Relaxed surfaces of Hf4CN (I41md)

Miller indices refer to the conventional cell with roughly a = 7.6 Å, c = 6.6 Å. A slab's termination, or an adsorbate's site, needn't be the most stable one. Unless it was free, the lattice is the bulk crystal's, which may come from another functional.

A (101) slab (8 C, 32 Hf and 8 N atoms), relaxed in RPBE with the first 22 atoms held:
48
Lattice="6.3617 0 0 -2.883 12.2387 0 0 0 25.0508" pbc="T T F"
Hf 2.404 1.816 11.005
Hf 4.144 7.935 11.005
C 0.593 0.448 11.232
C 2.333 6.568 11.232
Hf 5.56 2.251 11.263
Hf 3.685 4.732 11.263
Hf 0.937 8.37 11.263
Hf -0.937 10.852 11.263
Hf 0.504 5.186 11.501
Hf 2.244 11.306 11.501
N 3.749 2.832 12.525
N -0.874 8.951 12.525
Hf 0.639 0.483 13.538
Hf 2.379 6.602 13.538
Hf 3.846 0.943 13.748
Hf 1.958 3.441 13.748
Hf -0.777 7.062 13.748
Hf 3.698 9.561 13.748
N 0.568 5.234 13.782
N 2.307 11.354 13.782
Hf 5.139 3.882 13.979
Hf 0.517 10.001 13.979
N 2.577 11.555 7.927
N 2.346 1.771 8.61
N 4.044 7.868 8.634
Hf 4.096 3.137 8.662
Hf -0.53 9.177 8.65
Hf 0.95 3.536 8.833
Hf -0.975 6.062 8.835
Hf 2.678 9.672 8.773
Hf 0.805 12.192 8.785
Hf 0.548 0.421 8.935
Hf 2.269 6.501 8.98
C -0.86 4.169 10.011
C 0.888 10.27 9.974
C 2.027 1.549 15.005
C 3.783 7.641 14.967
Hf 0.626 5.3 16.02
Hf 2.375 11.398 16.048
Hf 0.218 2.111 16.222
Hf 3.84 5.74 16.172
Hf 1.934 8.244 16.165
Hf -0.797 11.846 16.207
C 5.201 3.935 16.343
Hf 3.418 2.633 16.4
Hf -1.201 8.642 16.402
C 0.546 10.013 16.374
N 0.33 0.241 17.114
